Relaxed structures from a DFT study of As on Zr's site in ZrO2 (P21/c)

They can include metastable forms and reference structures, such as a clean host or a free molecule. Learned potentials proposed many of the starting structures, and made any amorphous part.

A periodic cell (AsO96Zr47, charge +1), relaxed in HSE06:
144
Lattice="-4.2653 -10.3944 -5.2491 4.2653 -10.3944 5.2491 -11.1837 5.1972 5.2491" pbc="T T T"
Zr -3.362 -10.16 -3.718
O -4.936 -9.082 -2.747
O -4.461 -11.729 -2.489
O -4.485 -6.576 -2.509
O -2.618 -14.709 -1.843
O -7.737 -9.484 -1.834
O -2.599 -9.474 -1.832
O -2.842 -4.064 -1.773
Zr -6.03 -5.395 -1.589
Zr -6.037 -10.605 -1.502
Zr -3.814 -13.225 -1.091
Zr -8.946 -7.999 -1.095
Zr -3.815 -8.014 -1.102
O -2.12 -17.298 -0.788
O -7.251 -12.083 -0.768
O -2.106 -12.114 -0.782
O -12.432 -6.876 -0.769
O -7.261 -6.878 -0.77
O -2.144 -6.836 -0.747
O -5.178 -3.781 -0.343
O -0.204 -14.303 -0.203
O -0.217 -19.518 -0.134
O -5.402 -14.345 -0.124
O -10.528 -9.118 -0.127
O -5.355 -9.114 -0.112
O -0.225 -9.104 -0.134
O -10.528 -3.915 -0.107
O -0.261 -3.908 -0.116
O -4.911 -11.658 0.142
O -10.088 -6.455 0.137
O -4.951 -6.399 0.114
O -3.076 -3.409 0.733
O -3.096 -13.902 0.771
O -8.18 -8.71 0.776
O -3.031 -8.698 0.799
O -13.356 -3.472 0.803
O -8.141 -3.546 0.759
Zr -1.35 -17.976 1.099
Zr -1.354 -12.872 1.11
Zr -6.489 -12.778 1.11
Zr -11.65 -7.571 1.105
Zr -6.496 -7.566 1.091
Zr -1.332 -7.597 1.103
Zr -6.491 -2.364 1.103
Zr -11.676 -2.335 1.133
Zr -1.298 -2.361 1.15
Zr -4.273 -15.396 1.534
Zr 0.834 -15.332 1.498
Zr -9.392 -10.167 1.517
Zr 0.958 -10.153 1.49
Zr -9.408 -4.966 1.532
Zr -4.227 -4.997 1.501
Zr 0.902 -4.984 1.525
Zr -4.208 -10.187 1.553
Zr -4.222 0.217 1.551
O -2.537 -6.08 1.827
O -2.628 -16.588 1.863
O -7.698 -11.316 1.864
O -2.443 -11.308 1.871
O -12.858 -6.091 1.852
O -7.721 -6.125 1.864
O -7.708 -0.917 1.853
O -2.528 -0.913 1.877
O -0.889 -14.524 2.22
O -5.798 -3.886 2.413
O -5.833 -14.263 2.515
O -0.638 -9.155 2.5
O -10.96 -9.062 2.474
O -5.786 -9.07 2.503
O -0.68 -3.871 2.502
O -10.966 -3.835 2.502
O -5.809 1.331 2.505
O -10.516 -11.736 2.737
O -0.234 -6.576 2.744
O -5.35 -6.53 2.732
O -5.392 -16.923 2.759
O -5.347 -11.734 2.764
O -10.532 -6.514 2.773
O -10.565 -1.293 2.777
O -5.373 -1.338 2.75
O -0.18 -12.143 2.991
O -8.641 -14.669 3.407
O -3.489 -14.679 3.394
O -8.615 -9.467 3.389
O -3.453 -9.527 3.429
O 1.673 -9.504 3.396
O -8.623 -4.264 3.392
O -3.471 -4.28 3.371
O -8.641 0.915 3.406
Zr -6.946 -15.803 3.736
Zr -12.09 -10.623 3.709
Zr -6.929 -10.613 3.727
Zr -6.931 -5.422 3.71
Zr -1.787 -5.432 3.732
Zr -6.929 -0.209 3.73
Zr -1.747 -10.681 3.751
Zr -12.101 -5.428 3.755
Zr -12.129 -0.179 3.76
Zr -9.827 -8.01 4.134
Zr -4.682 -8.033 4.143
Zr -9.847 -2.798 4.128
Zr -4.67 -2.817 4.137
Zr -9.845 2.38 4.144
Zr -9.844 -13.203 4.15
Zr -4.696 -13.227 4.162
Zr 0.453 -8.042 4.161
As 0.571 -13.132 4.366
O -2.988 -12.073 4.511
O 2.047 -12.107 4.495
O -8.166 -12.047 4.511
O -8.15 -6.857 4.486
O -2.993 -6.902 4.46
O -8.148 -1.676 4.472
O -1.109 -9.181 5.141
O -6.263 -9.128 5.13
O -6.252 -3.921 5.092
O -5.817 -11.661 5.4
O -0.535 -11.72 5.397
O -10.982 -11.639 5.363
O -10.977 -6.454 5.447
O -5.804 -6.464 5.364
O -0.667 -6.493 5.374
O -5.802 -1.259 5.366
O -10.978 -1.245 5.365
O -11.028 3.943 5.362
O -9.079 -8.7 6.021
O -3.934 -8.706 6.035
O 1.241 -8.741 6.011
O -9.069 -3.509 6.008
O -3.928 -3.509 6.02
O -9.103 1.703 6.036
Zr -7.38 -7.582 6.344
Zr -7.357 -2.371 6.334
Zr -2.237 -7.589 6.36
Zr -5.145 -10.169 6.783
Zr -5.133 -4.982 6.764
O -8.579 -6.11 7.109
O -3.443 -6.107 7.097
O -8.588 -0.914 7.081
O -8.639 -11.237 7.182
O -6.722 -3.88 7.741
O -6.73 -9.055 7.766
O -6.252 -6.529 8.001
Zr -7.824 -5.405 8.958

A periodic cell (AsO96Zr47, charge -1), relaxed in HSE06:
144
Lattice="-4.2653 -10.3944 -5.2491 4.2653 -10.3944 5.2491 -11.1837 5.1972 5.2491" pbc="T T T"
Zr -3.354 -10.158 -3.715
O -4.939 -9.065 -2.747
O -4.465 -11.72 -2.49
O -4.47 -6.543 -2.499
O -2.598 -14.689 -1.836
O -7.752 -9.499 -1.835
O -2.598 -9.495 -1.839
O -2.582 -4.275 -1.813
Zr -6.057 -10.613 -1.524
Zr -6.014 -5.363 -1.516
Zr -3.797 -13.212 -1.07
Zr -8.94 -8.006 -1.107
Zr -3.813 -8.017 -1.096
As -3.429 -2.91 -0.971
O -2.096 -17.297 -0.798
O -7.261 -12.086 -0.786
O -2.105 -12.083 -0.77
O -12.402 -6.892 -0.791
O -7.239 -6.893 -0.787
O -2.094 -6.898 -0.789
O -0.21 -14.321 -0.167
O -0.224 -19.523 -0.123
O -5.393 -14.322 -0.126
O -10.52 -9.125 -0.134
O -5.383 -9.141 -0.126
O -0.234 -9.145 -0.117
O -10.552 -3.93 -0.123
O -0.205 -3.947 -0.106
O -5.52 -4.055 0.034
O -4.936 -11.663 0.122
O -10.064 -6.454 0.109
O -4.884 -6.51 0.123
O -2.995 -3.54 0.708
O -3.064 -13.899 0.783
O -8.196 -8.692 0.785
O -3.037 -8.712 0.784
O -13.349 -3.484 0.793
O -8.243 -3.467 0.813
Zr -1.36 -17.964 1.11
Zr -6.493 -12.776 1.098
Zr -1.323 -12.776 1.125
Zr -11.631 -7.574 1.088
Zr -6.494 -7.572 1.085
Zr -1.352 -7.568 1.107
Zr -11.645 -2.364 1.111
Zr -6.466 -2.391 1.075
Zr -1.265 -2.367 1.149
Zr -4.245 -15.375 1.53
Zr 0.857 -15.359 1.516
Zr -9.4 -10.175 1.516
Zr -4.248 -10.182 1.538
Zr 0.861 -10.207 1.528
Zr -9.399 -4.969 1.521
Zr -4.312 -4.995 1.533
Zr 0.911 -4.981 1.532
Zr -4.27 0.226 1.511
O -2.58 -16.528 1.844
O -7.707 -11.301 1.837
O -12.841 -6.095 1.834
O -7.692 -6.09 1.84
O -2.557 -6.096 1.836
O -2.537 -0.921 1.81
O -2.643 -11.364 1.865
O -7.703 -0.9 1.853
O -0.773 -14.384 2.36
O -5.83 -14.261 2.501
O -10.966 -9.063 2.482
O -5.827 -9.054 2.506
O -0.666 -9.005 2.509
O -10.971 -3.86 2.507
O -0.659 -3.849 2.511
O -5.821 1.336 2.495
O -0.299 -11.602 2.587
O -5.835 -3.855 2.572
O -5.373 -16.93 2.739
O -10.515 -11.736 2.749
O -10.511 -6.537 2.722
O -5.362 -6.521 2.741
O -0.212 -6.496 2.747
O -5.391 -11.731 2.755
O -10.505 -1.338 2.757
O -5.359 -1.336 2.767
O -8.645 -14.686 3.413
O -3.508 -14.704 3.423
O -8.641 -9.502 3.403
O -3.482 -9.488 3.413
O 1.643 -9.542 3.441
O -8.654 -4.323 3.436
O -3.47 -4.25 3.36
O -8.636 0.903 3.419
Zr -6.931 -15.806 3.719
Zr -1.762 -10.656 3.72
Zr -12.079 -10.611 3.722
Zr -6.94 -10.61 3.725
Zr -12.076 -5.425 3.72
Zr -6.939 -5.416 3.735
Zr -1.795 -5.407 3.716
Zr -12.048 -0.242 3.734
Zr -6.929 -0.227 3.717
Zr -9.841 -8.011 4.135
Zr -4.687 -8.025 4.147
Zr 0.449 -8.01 4.142
Zr -9.843 -13.206 4.157
Zr -4.697 -13.213 4.156
Zr -9.838 -2.832 4.168
Zr -4.703 -2.815 4.157
Zr -9.837 2.378 4.15
O 2.293 -12.225 4.43
O -8.149 -12.082 4.475
O -3.013 -12.106 4.465
O -8.123 -6.918 4.456
O -3.007 -6.866 4.466
O -8.135 -1.707 4.463
O -6.26 -9.128 5.128
O -1.119 -9.076 5.11
O -6.273 -3.936 5.156
O -10.928 -6.475 5.318
O -10.965 -11.651 5.375
O -5.821 -11.651 5.379
O -0.77 -11.547 5.434
O -5.808 -6.462 5.373
O -0.658 -6.45 5.361
O -10.948 -1.273 5.375
O -5.812 -1.265 5.376
O -10.944 3.942 5.391
O -9.087 -8.694 6.04
O -3.929 -8.69 6.034
O 1.219 -8.701 6.027
O -3.929 -3.511 6.029
O -9.077 1.711 6.041
O -9.093 -3.473 6.058
Zr -7.384 -7.585 6.349
Zr -2.217 -7.573 6.337
Zr -7.386 -2.386 6.349
Zr -5.118 -10.178 6.776
Zr -5.135 -4.985 6.778
O -8.584 -11.284 7.115
O -8.565 -6.08 7.074
O -3.434 -6.095 7.087
O -8.57 -0.884 7.079
O -6.698 -9.064 7.758
O -6.718 -3.873 7.767
O -6.242 -6.532 8
Zr -7.808 -5.391 8.951

A periodic cell (AsO96Zr47, charge +1), relaxed in DD-r2SCAN (20.6% exact exchange):
144
Lattice="-4.2734 -10.3983 -5.2344 4.2734 -10.3983 5.2344 -11.1317 5.1992 5.2344" pbc="T T T"
Zr -3.366 -10.171 -3.711
O -4.937 -9.083 -2.736
O -4.446 -11.736 -2.491
O -4.471 -6.577 -2.509
O -2.63 -14.738 -1.821
O -7.735 -9.511 -1.814
O -2.612 -9.499 -1.811
O -2.848 -4.072 -1.753
Zr -6.016 -5.393 -1.582
Zr -6.02 -10.606 -1.5
Zr -3.803 -13.226 -1.09
Zr -8.924 -8 -1.095
Zr -3.807 -8.012 -1.101
O -2.097 -17.329 -0.808
O -7.214 -12.111 -0.787
O -2.084 -12.139 -0.8
O -12.38 -6.903 -0.788
O -7.224 -6.905 -0.787
O -2.127 -6.856 -0.763
O -5.167 -3.777 -0.341
O -0.207 -14.311 -0.198
O -0.222 -19.532 -0.13
O -5.39 -14.355 -0.119
O -10.503 -9.127 -0.124
O -5.344 -9.122 -0.109
O -0.231 -9.112 -0.128
O -10.505 -3.919 -0.101
O -0.265 -3.914 -0.112
O -4.886 -11.663 0.133
O -10.048 -6.459 0.128
O -4.926 -6.401 0.105
O -3.075 -3.394 0.74
O -3.095 -13.887 0.786
O -8.166 -8.695 0.789
O -3.033 -8.68 0.814
O -13.33 -3.455 0.816
O -8.126 -3.53 0.772
Zr -1.337 -17.988 1.094
Zr -1.339 -12.881 1.105
Zr -6.462 -12.79 1.104
Zr -11.609 -7.582 1.1
Zr -6.468 -7.577 1.087
Zr -1.32 -7.605 1.099
Zr -6.46 -2.375 1.092
Zr -1.286 -2.369 1.143
Zr -11.635 -2.343 1.129
Zr -4.252 -15.408 1.528
Zr 0.839 -15.341 1.494
Zr -9.358 -10.179 1.51
Zr -4.188 -10.198 1.545
Zr 0.959 -10.168 1.488
Zr -9.375 -4.976 1.527
Zr -4.204 -5.003 1.491
Zr 0.906 -4.993 1.518
Zr -4.2 0.209 1.544
O -2.599 -16.579 1.841
O -7.651 -11.302 1.837
O -2.409 -11.293 1.844
O -12.795 -6.073 1.825
O -7.674 -6.109 1.838
O -2.501 -6.06 1.801
O -7.658 -0.9 1.825
O -2.495 -0.896 1.852
O -0.88 -14.526 2.222
O -5.775 -3.889 2.408
O -5.811 -14.268 2.512
O -0.632 -9.153 2.497
O -10.925 -9.066 2.471
O -5.763 -9.075 2.499
O -0.672 -3.871 2.5
O -10.932 -3.838 2.501
O -5.786 1.331 2.502
O -5.356 -16.933 2.744
O -10.465 -11.745 2.72
O -5.311 -11.742 2.748
O -0.21 -6.579 2.729
O -5.313 -6.537 2.716
O -5.335 -1.343 2.729
O -10.481 -6.52 2.756
O -10.516 -1.296 2.761
O -0.152 -12.15 2.969
O -8.616 -14.697 3.413
O -3.478 -14.706 3.402
O -3.44 -9.552 3.434
O -8.59 -9.492 3.392
O 1.664 -9.535 3.404
O -8.599 -4.289 3.399
O -3.459 -4.303 3.374
O -8.615 0.89 3.413
Zr -6.908 -15.806 3.724
Zr -1.722 -10.681 3.734
Zr -12.036 -10.624 3.696
Zr -6.891 -10.614 3.713
Zr -12.047 -5.426 3.741
Zr -6.892 -5.421 3.696
Zr -1.762 -5.43 3.719
Zr -12.082 -0.173 3.746
Zr -6.89 -0.208 3.715
Zr -9.8 -13.205 4.136
Zr -4.667 -13.228 4.149
Zr -9.782 -8.01 4.12
Zr -4.65 -8.033 4.128
Zr 0.47 -8.041 4.148
Zr -9.804 -2.797 4.116
Zr -4.64 -2.815 4.123
Zr -9.799 2.383 4.13
As 0.586 -13.127 4.357
O -2.946 -6.929 4.426
O -8.09 -1.701 4.438
O -8.108 -12.073 4.48
O -2.943 -12.099 4.478
O 2.069 -12.128 4.466
O -8.09 -6.883 4.453
O -1.09 -9.193 5.132
O -6.228 -9.137 5.119
O -6.218 -3.928 5.081
O -10.921 -11.643 5.341
O -5.755 -6.468 5.34
O -5.755 -1.261 5.34
O -10.917 -1.245 5.342
O -10.965 3.941 5.339
O -5.769 -11.667 5.376
O -0.486 -11.734 5.364
O -10.913 -6.458 5.421
O -0.634 -6.497 5.352
O -9.038 -8.69 6.014
O -3.913 -8.69 6.034
O 1.249 -8.726 6.01
O -9.035 -3.494 6.011
O -3.905 -3.493 6.018
O -9.068 1.724 6.036
Zr -7.329 -7.592 6.323
Zr -2.201 -7.6 6.34
Zr -7.309 -2.381 6.313
Zr -5.091 -4.991 6.743
Zr -5.101 -10.182 6.762
O -8.518 -0.895 7.039
O -8.575 -11.228 7.147
O -8.509 -6.096 7.069
O -3.387 -6.09 7.056
O -6.684 -9.059 7.747
O -6.678 -3.881 7.723
O -6.193 -6.536 7.971
Zr -7.764 -5.407 8.933

A periodic cell (AsO96Zr47, charge -1), relaxed in DD-r2SCAN (20.6% exact exchange):
144
Lattice="-4.2734 -10.3983 -5.2344 4.2734 -10.3983 5.2344 -11.1317 5.1992 5.2344" pbc="T T T"
Zr -3.359 -10.167 -3.705
O -4.942 -9.068 -2.733
O -4.453 -11.728 -2.489
O -4.459 -6.549 -2.498
O -2.614 -14.72 -1.811
O -7.752 -9.526 -1.811
O -2.613 -9.523 -1.815
O -2.596 -4.298 -1.785
Zr -6.043 -10.614 -1.519
Zr -6.002 -5.362 -1.512
Zr -3.789 -13.213 -1.067
Zr -8.919 -8.005 -1.105
Zr -3.806 -8.016 -1.094
As -3.409 -2.913 -0.97
O -2.073 -17.33 -0.82
O -7.226 -12.114 -0.802
O -2.083 -12.112 -0.79
O -12.352 -6.92 -0.81
O -7.206 -6.919 -0.803
O -2.074 -6.923 -0.806
O -0.215 -14.328 -0.161
O -0.23 -19.535 -0.116
O -5.384 -14.331 -0.12
O -0.24 -9.15 -0.112
O -10.497 -9.131 -0.128
O -5.375 -9.147 -0.119
O -0.21 -3.953 -0.1
O -10.528 -3.935 -0.116
O -5.513 -4.062 0.037
O -4.913 -11.666 0.116
O -10.027 -6.455 0.102
O -4.863 -6.511 0.118
O -2.994 -3.524 0.712
O -3.066 -13.883 0.8
O -8.187 -8.673 0.803
O -3.041 -8.695 0.8
O -13.324 -3.462 0.812
O -8.231 -3.447 0.83
Zr -1.348 -17.978 1.106
Zr -6.468 -12.786 1.096
Zr -1.312 -12.787 1.124
Zr -11.591 -7.583 1.084
Zr -6.469 -7.581 1.084
Zr -1.341 -7.578 1.103
Zr -11.605 -2.371 1.108
Zr -6.439 -2.398 1.07
Zr -1.253 -2.374 1.146
Zr -4.227 -15.386 1.525
Zr 0.861 -15.369 1.512
Zr -9.369 -10.185 1.512
Zr -4.232 -10.191 1.534
Zr 0.867 -10.217 1.523
Zr -9.366 -4.977 1.516
Zr -4.293 -5.002 1.526
Zr 0.915 -4.989 1.527
Zr -4.252 0.22 1.506
O -2.551 -16.516 1.818
O -7.66 -11.283 1.812
O -2.612 -11.346 1.839
O -12.778 -6.073 1.807
O -7.647 -6.071 1.817
O -2.525 -6.078 1.811
O -7.658 -0.88 1.829
O -2.508 -0.905 1.785
O -0.767 -14.391 2.359
O -5.81 -14.265 2.5
O -10.932 -9.065 2.481
O -5.81 -9.056 2.506
O -0.66 -9.01 2.507
O -10.936 -3.86 2.506
O -0.652 -3.85 2.509
O -5.801 1.336 2.494
O -0.283 -11.61 2.576
O -5.813 -3.856 2.568
O -5.339 -16.94 2.725
O -10.466 -11.744 2.735
O -5.357 -11.738 2.741
O -10.462 -6.543 2.708
O -5.328 -6.527 2.729
O -0.192 -6.504 2.732
O -10.456 -1.341 2.743
O -5.325 -1.34 2.753
O -8.623 -14.716 3.425
O -3.501 -14.734 3.432
O -8.621 -9.531 3.415
O -3.475 -9.512 3.422
O -8.633 -4.35 3.448
O -3.458 -4.271 3.366
O -8.616 0.877 3.432
O 1.635 -9.575 3.454
Zr -6.895 -15.808 3.709
Zr -1.738 -10.656 3.71
Zr -12.027 -10.611 3.711
Zr -6.903 -10.61 3.715
Zr -12.024 -5.423 3.709
Zr -6.903 -5.414 3.726
Zr -1.772 -5.405 3.705
Zr -11.995 -0.24 3.724
Zr -6.893 -0.224 3.707
Zr -9.8 -13.207 4.146
Zr -4.668 -13.214 4.145
Zr -9.796 -8.01 4.122
Zr -4.659 -8.024 4.136
Zr 0.464 -8.01 4.13
Zr -4.675 -2.812 4.145
Zr -9.793 2.382 4.138
Zr -9.793 -2.829 4.155
O 2.325 -12.26 4.395
O -8.091 -12.111 4.443
O -2.971 -12.133 4.433
O -8.064 -6.946 4.424
O -2.966 -6.888 4.436
O -8.075 -1.735 4.431
O -6.229 -9.135 5.121
O -1.103 -9.08 5.101
O -6.241 -3.941 5.148
O -10.868 -6.475 5.298
O -0.626 -6.452 5.339
O -10.905 -11.654 5.354
O -5.775 -11.655 5.358
O -0.743 -11.548 5.415
O -5.762 -6.463 5.353
O -10.887 -1.273 5.353
O -5.767 -1.264 5.355
O -10.886 3.944 5.369
O -9.053 -8.675 6.044
O -3.911 -8.671 6.039
O 1.225 -8.684 6.028
O -3.911 -3.491 6.032
O -9.046 1.737 6.047
O -9.061 -3.449 6.064
Zr -7.335 -7.594 6.333
Zr -2.184 -7.582 6.319
Zr -7.338 -2.393 6.332
Zr -5.077 -10.189 6.757
Zr -5.095 -4.993 6.759
O -8.495 -6.06 7.034
O -3.38 -6.074 7.048
O -8.497 -0.858 7.036
O -8.516 -11.268 7.078
O -6.656 -9.067 7.742
O -6.675 -3.873 7.752
O -6.186 -6.537 7.972
Zr -7.751 -5.39 8.928

A periodic cell (AsO96Zr47, charge +1), relaxed in r2SCAN:
144
Lattice="-4.2817 -10.4501 -5.2588 4.2817 -10.4501 5.2588 -11.1779 5.2251 5.2588" pbc="T T T"
Zr -3.374 -10.216 -3.73
O -4.955 -9.128 -2.75
O -4.454 -11.794 -2.499
O -4.481 -6.611 -2.52
O -2.637 -14.816 -1.823
O -7.761 -9.563 -1.817
O -2.619 -9.55 -1.814
O -2.848 -4.104 -1.762
Zr -6.033 -5.424 -1.587
Zr -6.038 -10.664 -1.505
Zr -3.817 -13.297 -1.096
Zr -3.822 -8.057 -1.108
Zr -8.957 -8.045 -1.102
O -2.103 -17.42 -0.818
O -7.238 -12.176 -0.797
O -2.091 -12.203 -0.809
O -12.421 -6.941 -0.797
O -7.248 -6.944 -0.798
O -2.133 -6.895 -0.772
O -5.193 -3.805 -0.333
O -0.213 -14.383 -0.199
O -0.226 -19.628 -0.132
O -5.413 -14.428 -0.12
O -10.544 -9.173 -0.125
O -5.367 -9.17 -0.111
O -0.236 -9.158 -0.129
O -10.546 -3.94 -0.103
O -0.267 -3.934 -0.113
O -4.9 -11.721 0.135
O -10.08 -6.49 0.129
O -4.941 -6.435 0.107
O -3.108 -13.952 0.796
O -8.198 -8.734 0.798
O -3.047 -8.719 0.824
O -13.378 -3.468 0.825
O -8.159 -3.543 0.783
O -3.08 -3.412 0.752
Zr -1.341 -18.074 1.1
Zr -1.344 -12.941 1.112
Zr -6.485 -12.849 1.111
Zr -11.649 -7.614 1.107
Zr -6.491 -7.611 1.093
Zr -1.324 -7.638 1.106
Zr -6.485 -2.383 1.099
Zr -11.676 -2.349 1.136
Zr -1.284 -2.376 1.152
Zr -4.273 -15.481 1.533
Zr 0.839 -15.413 1.499
Zr -9.396 -10.225 1.515
Zr -4.207 -10.244 1.549
Zr 0.956 -10.214 1.494
Zr -9.413 -4.997 1.532
Zr -4.225 -5.024 1.496
Zr 0.906 -5.013 1.523
Zr -4.219 0.216 1.55
O -2.609 -16.656 1.841
O -7.68 -11.355 1.84
O -2.422 -11.345 1.846
O -12.842 -6.1 1.829
O -7.703 -6.134 1.84
O -2.512 -6.087 1.805
O -7.687 -0.899 1.828
O -2.505 -0.897 1.855
O -0.886 -14.594 2.237
O -5.803 -3.908 2.42
O -5.839 -14.338 2.523
O -0.642 -9.196 2.508
O -10.97 -9.11 2.482
O -5.792 -9.119 2.509
O -10.978 -3.856 2.511
O -0.68 -3.889 2.511
O -5.813 1.339 2.513
O -10.502 -11.804 2.734
O -5.333 -6.57 2.729
O -0.212 -6.612 2.743
O -5.354 -1.351 2.743
O -5.375 -17.018 2.758
O -5.331 -11.802 2.762
O -10.519 -6.554 2.769
O -10.553 -1.303 2.776
O -0.157 -12.201 2.971
O -8.652 -14.774 3.434
O -3.496 -14.784 3.424
O 1.664 -9.587 3.426
O -8.626 -9.545 3.414
O -8.636 -4.315 3.421
O -3.477 -4.329 3.395
O -8.65 0.891 3.434
O -3.46 -9.603 3.455
Zr -6.935 -15.889 3.743
Zr -12.082 -10.682 3.715
Zr -6.918 -10.671 3.732
Zr -6.92 -5.453 3.715
Zr -1.771 -5.462 3.738
Zr -6.917 -0.214 3.735
Zr -1.734 -10.737 3.752
Zr -12.093 -5.458 3.761
Zr -12.126 -0.179 3.766
Zr -9.824 -8.055 4.137
Zr -4.675 -8.077 4.145
Zr -9.846 -2.816 4.134
Zr -4.664 -2.835 4.139
Zr -9.84 2.39 4.147
Zr -9.841 -13.275 4.153
Zr -4.691 -13.299 4.165
Zr 0.463 -8.086 4.165
As 0.588 -13.196 4.376
O -2.963 -6.967 4.441
O -2.96 -12.165 4.492
O 2.086 -12.191 4.484
O -8.142 -12.137 4.495
O -8.123 -6.923 4.467
O -8.124 -1.714 4.453
O -6.261 -9.183 5.141
O -6.251 -3.948 5.104
O -1.105 -9.238 5.155
O -0.498 -11.785 5.388
O -10.964 -11.7 5.366
O -5.793 -11.724 5.403
O -10.956 -6.489 5.445
O -5.779 -6.499 5.366
O -0.64 -6.528 5.378
O -10.959 -1.251 5.368
O -5.779 -1.267 5.366
O -11.003 3.963 5.365
O 1.244 -8.765 6.044
O -9.08 -8.728 6.046
O -9.076 -3.508 6.044
O -3.935 -8.729 6.067
O -3.928 -3.506 6.051
O -9.107 1.736 6.07
Zr -7.341 -2.388 6.344
Zr -7.361 -7.626 6.354
Zr -2.215 -7.633 6.371
Zr -5.13 -10.228 6.791
Zr -5.119 -5.012 6.772
O -8.548 -6.123 7.097
O -3.407 -6.117 7.083
O -8.556 -0.895 7.066
O -8.613 -11.282 7.175
O -6.72 -9.104 7.781
O -6.715 -3.9 7.757
O -6.221 -6.57 8.008
Zr -7.798 -5.435 8.974

A periodic cell (AsO96Zr47, charge -1), relaxed in r2SCAN:
144
Lattice="-4.2817 -10.4501 -5.2588 4.2817 -10.4501 5.2588 -11.1779 5.2251 5.2588" pbc="T T T"
Zr -3.368 -10.213 -3.724
O -4.959 -9.112 -2.747
O -4.462 -11.786 -2.499
O -4.469 -6.582 -2.51
O -2.622 -14.797 -1.814
O -7.777 -9.577 -1.814
O -2.62 -9.574 -1.818
O -2.608 -4.327 -1.792
Zr -6.06 -10.672 -1.524
Zr -6.019 -5.394 -1.517
Zr -3.804 -13.284 -1.075
Zr -3.82 -8.06 -1.102
Zr -8.951 -8.05 -1.112
As -3.437 -2.926 -0.974
O -2.079 -17.42 -0.828
O -7.25 -12.179 -0.811
O -2.089 -12.177 -0.799
O -12.394 -6.959 -0.819
O -7.23 -6.957 -0.813
O -2.079 -6.962 -0.815
O -0.22 -14.4 -0.162
O -0.234 -19.632 -0.118
O -5.407 -14.404 -0.121
O -10.538 -9.178 -0.129
O -5.397 -9.193 -0.121
O -0.244 -9.198 -0.113
O -10.568 -3.955 -0.117
O -0.215 -3.973 -0.102
O -5.532 -4.077 0.03
O -4.927 -11.724 0.117
O -10.059 -6.486 0.104
O -4.877 -6.54 0.118
O -3.009 -3.536 0.73
O -3.08 -13.947 0.81
O -8.217 -8.713 0.812
O -3.054 -8.734 0.808
O -13.373 -3.476 0.82
O -8.259 -3.462 0.838
Zr -1.352 -18.062 1.113
Zr -6.49 -12.846 1.103
Zr -1.316 -12.848 1.13
Zr -11.632 -7.616 1.092
Zr -6.492 -7.614 1.091
Zr -1.345 -7.611 1.11
Zr -11.646 -2.378 1.116
Zr -6.461 -2.405 1.078
Zr -1.258 -2.381 1.151
Zr -4.247 -15.458 1.53
Zr 0.861 -15.441 1.518
Zr 0.866 -10.264 1.527
Zr -9.406 -10.231 1.517
Zr -4.25 -10.237 1.538
Zr -9.403 -4.996 1.522
Zr -4.311 -5.023 1.531
Zr 0.914 -5.009 1.532
Zr -4.269 0.226 1.512
O -2.561 -16.594 1.82
O -2.619 -11.396 1.84
O -7.688 -11.335 1.815
O -12.825 -6.1 1.81
O -7.676 -6.097 1.82
O -2.536 -6.106 1.815
O -7.687 -0.881 1.832
O -2.519 -0.905 1.791
O -0.776 -14.458 2.373
O -5.838 -14.335 2.511
O -10.977 -9.11 2.491
O -5.837 -9.1 2.516
O -0.671 -9.057 2.517
O -10.981 -3.878 2.517
O -0.662 -3.869 2.52
O -5.828 1.343 2.504
O -0.278 -11.674 2.596
O -5.841 -3.874 2.576
O -5.358 -17.025 2.74
O -10.503 -11.803 2.748
O -10.499 -6.576 2.723
O -5.348 -6.561 2.743
O -0.193 -6.538 2.746
O -5.375 -11.797 2.755
O -10.494 -1.348 2.757
O -5.344 -1.348 2.766
O -8.659 -14.794 3.447
O -8.656 -9.582 3.435
O -3.492 -9.564 3.443
O -3.478 -4.3 3.391
O -3.518 -14.81 3.453
O 1.636 -9.623 3.473
O -8.668 -4.374 3.468
O -8.651 0.878 3.453
Zr -6.922 -15.891 3.728
Zr -12.073 -10.669 3.73
Zr -6.93 -10.668 3.734
Zr -1.747 -10.713 3.729
Zr -12.071 -5.455 3.729
Zr -6.93 -5.446 3.745
Zr -1.781 -5.438 3.725
Zr -12.043 -0.243 3.743
Zr -6.92 -0.23 3.726
Zr -9.838 -8.055 4.139
Zr 0.458 -8.054 4.147
Zr -9.842 -13.278 4.162
Zr -4.691 -13.285 4.162
Zr -4.683 -8.069 4.153
Zr -9.836 -2.848 4.173
Zr -4.698 -2.831 4.163
Zr -9.836 2.39 4.155
O 2.324 -12.315 4.415
O -2.985 -12.197 4.449
O -8.098 -6.983 4.439
O -8.11 -1.746 4.446
O -8.124 -12.175 4.458
O -2.981 -6.929 4.451
O -6.261 -9.181 5.143
O -1.116 -9.13 5.124
O -6.273 -3.961 5.169
O -10.911 -6.507 5.326
O -10.947 -11.711 5.379
O -5.799 -11.712 5.385
O -0.742 -11.611 5.438
O -5.786 -6.494 5.379
O -0.632 -6.485 5.365
O -10.93 -1.278 5.379
O -5.79 -1.27 5.381
O -10.928 3.965 5.394
O -9.093 -8.714 6.076
O -3.933 -8.711 6.071
O 1.221 -8.724 6.061
O -9.102 -3.464 6.096
O -3.934 -3.503 6.066
O -9.087 1.749 6.079
Zr -7.367 -7.627 6.364
Zr -2.198 -7.616 6.351
Zr -7.371 -2.401 6.363
Zr -5.106 -10.235 6.787
Zr -5.123 -5.013 6.789
O -8.555 -11.321 7.105
O -8.535 -6.087 7.062
O -3.4 -6.101 7.075
O -8.536 -0.859 7.064
O -6.693 -9.111 7.777
O -6.712 -3.892 7.787
O -6.215 -6.571 8.01
Zr -7.788 -5.421 8.972
